Relaxed structures from a DFT study of the reaction NH3(g) → NH2* + H* (dissociative adsorption) at two neighbouring rebonded atoms at a step's foot (bare Si and bare Si) on otherwise H-covered Si(001)-2×1 with rebonded SB steps

They can include metastable forms and reference structures, such as a clean host or a free molecule. Learned potentials proposed many of the starting structures, and made any amorphous part.

A slab (H93NSi204), relaxed in r2SCAN+rVV10 with the first 128 atoms held:
298
Lattice="15.3748 0 0 0 30.7495 0 0 0 22.5" pbc="T T F"
H 1.922 0.789 6
H 5.766 0.789 6
H 9.609 0.789 6
H 13.453 0.789 6
H 1.922 3.055 6
H 5.766 3.055 6
H 9.609 3.055 6
H 13.453 3.055 6
H 1.922 4.633 6
H 5.766 4.633 6
H 9.609 4.633 6
H 13.453 4.633 6
H 1.922 6.899 6
H 5.766 6.899 6
H 9.609 6.899 6
H 13.453 6.899 6
H 1.922 8.476 6
H 5.766 8.476 6
H 9.609 8.476 6
H 13.453 8.476 6
H 1.922 10.742 6
H 5.766 10.742 6
H 9.609 10.742 6
H 13.453 10.742 6
H 1.922 12.32 6
H 5.766 12.32 6
H 9.609 12.32 6
H 13.453 12.32 6
H 1.922 14.586 6
H 5.766 14.586 6
H 9.609 14.586 6
H 13.453 14.586 6
H 1.922 16.164 6
H 5.766 16.164 6
H 9.609 16.164 6
H 13.453 16.164 6
H 1.922 18.43 6
H 5.766 18.43 6
H 9.609 18.43 6
H 13.453 18.43 6
H 1.922 20.007 6
H 5.766 20.007 6
H 9.609 20.007 6
H 13.453 20.007 6
H 1.922 22.273 6
H 5.766 22.273 6
H 9.609 22.273 6
H 13.453 22.273 6
H 1.922 23.851 6
H 5.766 23.851 6
H 9.609 23.851 6
H 13.453 23.851 6
H 1.922 26.117 6
H 5.766 26.117 6
H 9.609 26.117 6
H 13.453 26.117 6
H 1.922 27.695 6
H 5.766 27.695 6
H 9.609 27.695 6
H 13.453 27.695 6
H 1.922 29.961 6
H 5.766 29.961 6
H 9.609 29.961 6
H 13.453 29.961 6
Si 1.922 1.922 6.968
Si 5.766 1.922 6.968
Si 9.609 1.922 6.968
Si 13.453 1.922 6.968
Si 1.922 5.766 6.968
Si 5.766 5.766 6.968
Si 9.609 5.766 6.968
Si 13.453 5.766 6.968
Si 1.922 9.609 6.968
Si 5.766 9.609 6.968
Si 9.609 9.609 6.968
Si 13.453 9.609 6.968
Si 1.922 13.453 6.968
Si 5.766 13.453 6.968
Si 9.609 13.453 6.968
Si 13.453 13.453 6.968
Si 1.922 17.297 6.968
Si 5.766 17.297 6.968
Si 9.609 17.297 6.968
Si 13.453 17.297 6.968
Si 1.922 21.14 6.968
Si 5.766 21.14 6.968
Si 9.609 21.14 6.968
Si 13.453 21.14 6.968
Si 1.922 24.984 6.968
Si 5.766 24.984 6.968
Si 9.609 24.984 6.968
Si 13.453 24.984 6.968
Si 1.922 28.828 6.968
Si 5.766 28.828 6.968
Si 9.609 28.828 6.968
Si 13.453 28.828 6.968
Si 0 1.922 8.327
Si 3.844 1.922 8.327
Si 7.687 1.922 8.327
Si 11.531 1.922 8.327
Si 0 5.766 8.327
Si 3.844 5.766 8.327
Si 7.687 5.766 8.327
Si 11.531 5.766 8.327
Si 0 9.609 8.327
Si 3.844 9.609 8.327
Si 7.687 9.609 8.327
Si 11.531 9.609 8.327
Si 0 13.453 8.327
Si 3.844 13.453 8.327
Si 7.687 13.453 8.327
Si 11.531 13.453 8.327
Si 0 17.297 8.327
Si 3.844 17.297 8.327
Si 7.687 17.297 8.327
Si 11.531 17.297 8.327
Si 0 21.14 8.327
Si 3.844 21.14 8.327
Si 7.687 21.14 8.327
Si 11.531 21.14 8.327
Si 0 24.984 8.327
Si 3.844 24.984 8.327
Si 7.687 24.984 8.327
Si 11.531 24.984 8.327
Si 0 28.828 8.327
Si 3.844 28.828 8.327
Si 7.687 28.828 8.327
Si 11.531 28.828 8.327
Si 0.002 3.844 9.63
Si 3.845 3.844 9.629
Si 7.686 3.844 9.629
Si 11.53 3.844 9.629
Si 3.878 11.525 9.625
Si 7.647 11.531 9.607
Si 11.546 11.528 9.611
Si 15.358 11.522 9.623
Si 3.863 26.91 9.615
Si 7.668 26.911 9.615
Si 11.551 26.911 9.616
Si 15.355 26.91 9.616
Si 3.873 15.379 9.67
Si 7.659 15.38 9.668
Si 11.553 15.38 9.668
Si 15.353 15.38 9.67
Si 3.877 19.218 9.71
Si 7.654 19.218 9.71
Si 11.563 19.218 9.711
Si 15.342 19.218 9.711
Si 3.869 23.056 9.668
Si 7.662 23.056 9.668
Si 11.556 23.056 9.669
Si 15.35 23.056 9.669
Si 0.006 7.718 9.793
Si 3.859 7.722 9.803
Si 7.675 7.715 9.791
Si 11.526 7.718 9.79
Si 3.846 30.719 9.794
Si 7.685 30.719 9.795
Si 11.533 30.719 9.795
Si 15.373 30.719 9.795
Si 9.594 11.515 10.835
Si 1.924 3.844 10.944
Si 5.766 3.848 10.946
Si 9.608 3.846 10.943
Si 13.453 3.839 10.941
Si 1.93 11.494 10.87
Si 1.922 26.939 10.869
Si 9.609 26.94 10.869
Si 5.774 11.556 10.988
Si 13.444 11.578 10.963
Si 1.926 15.377 10.953
Si 9.606 15.381 10.95
Si 1.923 19.217 11.006
Si 9.608 19.218 11.006
Si 1.922 23.055 10.953
Si 9.609 23.056 10.953
Si 5.766 26.857 10.958
Si 13.453 26.856 10.958
Si 5.768 15.411 11.08
Si 13.453 15.429 11.069
Si 5.766 23.008 11.073
Si 13.453 23.008 11.073
Si 1.928 7.76 11.234
Si 9.6 7.77 11.217
Si 13.453 7.764 11.231
Si 5.765 19.215 11.173
Si 13.453 19.217 11.174
Si 1.922 30.679 11.235
Si 5.766 30.66 11.246
Si 9.609 30.68 11.235
Si 13.452 30.658 11.246
Si 5.776 7.808 11.27
Si 1.936 13.39 12.164
Si 9.577 13.394 12.153
Si 1.922 25.042 12.161
Si 9.609 25.043 12.161
Si 13.46 13.471 12.339
Si 1.925 17.266 12.303
Si 9.604 17.268 12.302
Si 1.922 21.166 12.303
Si 9.608 21.167 12.304
Si 5.766 24.966 12.337
Si 13.453 24.966 12.338
Si 1.924 2.01 12.429
Si 5.766 2.005 12.425
Si 9.607 2.012 12.428
Si 13.453 2.003 12.428
Si 1.927 5.679 12.427
Si 5.767 5.695 12.421
Si 9.601 5.69 12.418
Si 13.457 5.68 12.422
Si 5.789 13.455 12.352
Si 1.948 9.848 12.53
Si 9.464 9.87 12.468
Si 1.922 28.587 12.525
Si 9.609 28.588 12.526
Si 5.876 9.894 12.629
Si 13.472 9.854 12.568
Si 5.767 17.266 12.551
Si 13.454 17.27 12.557
Si 5.766 21.162 12.554
Si 13.453 21.163 12.556
Si 5.766 28.557 12.559
Si 13.453 28.556 12.56
Si 11.435 10.665 13.521
Si 11.455 13.164 13.537
Si 0 2.637 13.641
Si 3.847 2.641 13.642
Si 7.685 2.642 13.642
Si 11.531 2.642 13.641
Si 0.003 5.048 13.638
Si 3.851 5.052 13.64
Si 7.684 5.053 13.638
Si 11.527 5.055 13.626
Si 0.071 13.14 13.567
Si 3.796 13.121 13.57
Si 7.758 13.053 13.596
Si 0.063 25.302 13.567
Si 3.782 25.302 13.567
Si 7.75 25.302 13.567
Si 11.468 25.302 13.567
Si 0.044 10.644 13.739
Si 3.863 10.616 13.741
Si 0.024 27.801 13.736
Si 3.82 27.801 13.736
Si 7.711 27.801 13.736
Si 11.507 27.801 13.737
Si 0.118 17.181 13.803
Si 3.732 17.177 13.802
Si 7.8 17.171 13.804
Si 11.413 17.181 13.799
Si 0.116 21.255 13.803
Si 3.729 21.254 13.803
Si 7.802 21.253 13.803
Si 11.415 21.254 13.803
Si 7.758 10.514 14.072
Si 8.371 15.038 14.875
Si 0.722 15.071 14.902
Si 3.143 15.06 14.896
Si 10.789 15.075 14.899
Si 0.712 23.368 14.9
Si 3.133 23.368 14.899
Si 8.398 23.367 14.899
Si 10.819 23.368 14.9
H -0.001 2.115 15.041
H 3.845 2.114 15.04
H 7.688 2.115 15.04
H 11.531 2.128 15.044
H 3.845 5.576 15.038
H 7.692 5.579 15.037
H 11.531 5.592 15.025
H 15.37 5.577 15.036
Si 0.717 19.218 14.98
Si 3.131 19.215 14.978
Si 8.397 19.212 14.977
Si 10.812 19.216 14.98
H 0.04 28.292 15.146
H 3.804 28.293 15.146
H 7.727 28.293 15.146
H 11.492 28.292 15.146
H 0.039 10.15 15.151
H 3.793 10.145 15.158
N 11.118 10.027 15.332
H 11.357 9.043 15.434
H 10.096 10.111 15.481
H 11.603 10.551 16.056
H 0.233 15.067 16.314
H 3.618 15.07 16.313
H 7.915 15.067 16.3
H 11.293 15.051 16.306
H 0.228 23.369 16.313
H 3.616 23.368 16.313
H 7.915 23.369 16.313
H 11.302 23.369 16.314
H 0.223 19.217 16.39
H 3.623 19.218 16.389
H 7.908 19.218 16.389
H 11.307 19.216 16.39

A slab (H93NSi204), relaxed in r2SCAN+rVV10 with the first 128 atoms held:
298
Lattice="15.3748 0 0 0 30.7495 0 0 0 22.5" pbc="T T F"
H 1.922 0.789 6
H 5.766 0.789 6
H 9.609 0.789 6
H 13.453 0.789 6
H 1.922 3.055 6
H 5.766 3.055 6
H 9.609 3.055 6
H 13.453 3.055 6
H 1.922 4.633 6
H 5.766 4.633 6
H 9.609 4.633 6
H 13.453 4.633 6
H 1.922 6.899 6
H 5.766 6.899 6
H 9.609 6.899 6
H 13.453 6.899 6
H 1.922 8.476 6
H 5.766 8.476 6
H 9.609 8.476 6
H 13.453 8.476 6
H 1.922 10.742 6
H 5.766 10.742 6
H 9.609 10.742 6
H 13.453 10.742 6
H 1.922 12.32 6
H 5.766 12.32 6
H 9.609 12.32 6
H 13.453 12.32 6
H 1.922 14.586 6
H 5.766 14.586 6
H 9.609 14.586 6
H 13.453 14.586 6
H 1.922 16.164 6
H 5.766 16.164 6
H 9.609 16.164 6
H 13.453 16.164 6
H 1.922 18.43 6
H 5.766 18.43 6
H 9.609 18.43 6
H 13.453 18.43 6
H 1.922 20.007 6
H 5.766 20.007 6
H 9.609 20.007 6
H 13.453 20.007 6
H 1.922 22.273 6
H 5.766 22.273 6
H 9.609 22.273 6
H 13.453 22.273 6
H 1.922 23.851 6
H 5.766 23.851 6
H 9.609 23.851 6
H 13.453 23.851 6
H 1.922 26.117 6
H 5.766 26.117 6
H 9.609 26.117 6
H 13.453 26.117 6
H 1.922 27.695 6
H 5.766 27.695 6
H 9.609 27.695 6
H 13.453 27.695 6
H 1.922 29.961 6
H 5.766 29.961 6
H 9.609 29.961 6
H 13.453 29.961 6
Si 1.922 1.922 6.968
Si 5.766 1.922 6.968
Si 9.609 1.922 6.968
Si 13.453 1.922 6.968
Si 1.922 5.766 6.968
Si 5.766 5.766 6.968
Si 9.609 5.766 6.968
Si 13.453 5.766 6.968
Si 1.922 9.609 6.968
Si 5.766 9.609 6.968
Si 9.609 9.609 6.968
Si 13.453 9.609 6.968
Si 1.922 13.453 6.968
Si 5.766 13.453 6.968
Si 9.609 13.453 6.968
Si 13.453 13.453 6.968
Si 1.922 17.297 6.968
Si 5.766 17.297 6.968
Si 9.609 17.297 6.968
Si 13.453 17.297 6.968
Si 1.922 21.14 6.968
Si 5.766 21.14 6.968
Si 9.609 21.14 6.968
Si 13.453 21.14 6.968
Si 1.922 24.984 6.968
Si 5.766 24.984 6.968
Si 9.609 24.984 6.968
Si 13.453 24.984 6.968
Si 1.922 28.828 6.968
Si 5.766 28.828 6.968
Si 9.609 28.828 6.968
Si 13.453 28.828 6.968
Si 0 1.922 8.327
Si 3.844 1.922 8.327
Si 7.687 1.922 8.327
Si 11.531 1.922 8.327
Si 0 5.766 8.327
Si 3.844 5.766 8.327
Si 7.687 5.766 8.327
Si 11.531 5.766 8.327
Si 0 9.609 8.327
Si 3.844 9.609 8.327
Si 7.687 9.609 8.327
Si 11.531 9.609 8.327
Si 0 13.453 8.327
Si 3.844 13.453 8.327
Si 7.687 13.453 8.327
Si 11.531 13.453 8.327
Si 0 17.297 8.327
Si 3.844 17.297 8.327
Si 7.687 17.297 8.327
Si 11.531 17.297 8.327
Si 0 21.14 8.327
Si 3.844 21.14 8.327
Si 7.687 21.14 8.327
Si 11.531 21.14 8.327
Si 0 24.984 8.327
Si 3.844 24.984 8.327
Si 7.687 24.984 8.327
Si 11.531 24.984 8.327
Si 0 28.828 8.327
Si 3.844 28.828 8.327
Si 7.687 28.828 8.327
Si 11.531 28.828 8.327
Si 0.002 3.844 9.63
Si 3.845 3.844 9.629
Si 7.686 3.844 9.629
Si 11.53 3.844 9.629
Si 3.878 11.525 9.625
Si 7.646 11.531 9.606
Si 11.546 11.528 9.61
Si 15.357 11.522 9.623
Si 3.863 26.91 9.615
Si 7.668 26.911 9.615
Si 11.55 26.911 9.616
Si 15.355 26.91 9.616
Si 3.873 15.379 9.67
Si 7.659 15.38 9.668
Si 11.553 15.38 9.668
Si 15.353 15.38 9.67
Si 3.877 19.218 9.71
Si 7.654 19.218 9.71
Si 11.563 19.218 9.711
Si 15.342 19.218 9.711
Si 3.869 23.056 9.668
Si 7.662 23.056 9.668
Si 11.556 23.056 9.669
Si 15.35 23.056 9.669
Si 0.006 7.718 9.793
Si 3.859 7.722 9.803
Si 7.675 7.715 9.79
Si 11.527 7.718 9.79
Si 3.846 30.719 9.794
Si 7.685 30.719 9.794
Si 11.533 30.719 9.795
Si 15.373 30.719 9.795
Si 9.593 11.516 10.833
Si 1.924 3.844 10.944
Si 5.766 3.848 10.946
Si 9.608 3.846 10.943
Si 13.453 3.839 10.941
Si 1.929 11.494 10.87
Si 9.606 15.382 10.95
Si 1.922 26.939 10.869
Si 9.609 26.94 10.869
Si 5.775 11.555 10.989
Si 13.443 11.577 10.965
Si 1.926 15.377 10.953
Si 1.923 19.217 11.006
Si 9.608 19.219 11.006
Si 1.922 23.055 10.953
Si 9.609 23.056 10.953
Si 5.766 26.857 10.958
Si 13.453 26.856 10.958
Si 5.768 15.411 11.08
Si 13.453 15.428 11.069
Si 5.766 23.008 11.073
Si 13.453 23.008 11.073
Si 1.928 7.76 11.234
Si 9.6 7.77 11.215
Si 13.452 7.764 11.232
Si 5.765 19.215 11.173
Si 13.453 19.217 11.174
Si 1.922 30.678 11.234
Si 5.766 30.66 11.246
Si 9.609 30.68 11.235
Si 13.452 30.658 11.246
Si 5.776 7.808 11.27
Si 1.936 13.39 12.164
Si 9.577 13.395 12.152
Si 1.922 25.042 12.161
Si 9.609 25.043 12.161
Si 13.461 13.471 12.339
Si 1.925 17.266 12.303
Si 9.604 17.268 12.302
Si 1.922 21.166 12.303
Si 9.608 21.167 12.304
Si 5.766 24.966 12.337
Si 13.453 24.966 12.338
Si 1.924 2.009 12.428
Si 5.766 2.005 12.425
Si 9.607 2.012 12.428
Si 13.453 2.003 12.428
Si 1.927 5.679 12.427
Si 5.767 5.694 12.421
Si 9.601 5.69 12.418
Si 13.457 5.68 12.422
Si 5.789 13.455 12.353
Si 1.948 9.848 12.53
Si 9.466 9.871 12.463
Si 1.922 28.587 12.525
Si 9.609 28.588 12.526
Si 5.876 9.893 12.63
Si 13.471 9.853 12.572
Si 5.767 17.267 12.551
Si 13.454 17.27 12.557
Si 5.766 21.162 12.554
Si 13.453 21.163 12.556
Si 5.766 28.557 12.559
Si 13.453 28.556 12.56
Si 11.433 10.665 13.524
Si 11.455 13.164 13.537
Si 0 2.637 13.641
Si 3.847 2.64 13.642
Si 7.686 2.642 13.642
Si 11.531 2.642 13.641
Si 0.003 5.048 13.638
Si 3.851 5.051 13.64
Si 7.684 5.053 13.638
Si 11.527 5.054 13.626
Si 0.071 13.14 13.567
Si 3.796 13.121 13.57
Si 7.759 13.055 13.596
Si 0.063 25.302 13.567
Si 3.782 25.302 13.567
Si 7.75 25.302 13.567
Si 11.468 25.302 13.567
Si 0.045 10.644 13.74
Si 3.862 10.616 13.741
Si 0.024 27.801 13.736
Si 3.82 27.801 13.736
Si 7.711 27.801 13.736
Si 11.507 27.801 13.737
Si 0.118 17.181 13.803
Si 3.732 17.177 13.802
Si 7.8 17.172 13.804
Si 11.413 17.181 13.799
Si 0.116 21.255 13.803
Si 3.729 21.254 13.803
Si 7.802 21.253 13.803
Si 11.415 21.254 13.803
Si 7.761 10.514 14.068
Si 8.371 15.039 14.875
Si 0.722 15.071 14.902
Si 3.143 15.06 14.896
Si 10.789 15.075 14.899
Si 0.712 23.368 14.9
Si 3.133 23.368 14.899
Si 8.398 23.367 14.899
Si 10.819 23.368 14.9
H -0.001 2.114 15.041
H 3.845 2.114 15.039
H 7.689 2.116 15.04
H 11.531 2.128 15.043
H 3.845 5.576 15.038
H 7.693 5.58 15.036
H 11.531 5.591 15.025
H 15.371 5.576 15.037
Si 0.717 19.218 14.98
Si 3.131 19.215 14.978
Si 8.397 19.212 14.977
Si 10.812 19.216 14.98
H 0.04 28.292 15.146
H 3.804 28.293 15.146
H 7.727 28.293 15.146
H 11.492 28.292 15.146
H 3.792 10.145 15.158
H 0.042 10.15 15.152
N 11.089 10.033 15.331
H 11.336 9.052 15.446
H 10.06 10.107 15.455
H 11.55 10.566 16.064
H 0.233 15.068 16.315
H 3.619 15.07 16.313
H 7.915 15.068 16.3
H 11.293 15.051 16.306
H 0.228 23.368 16.313
H 3.616 23.368 16.313
H 7.915 23.368 16.313
H 11.302 23.368 16.314
H 0.223 19.217 16.39
H 3.623 19.218 16.389
H 7.908 19.218 16.389
H 11.307 19.216 16.39
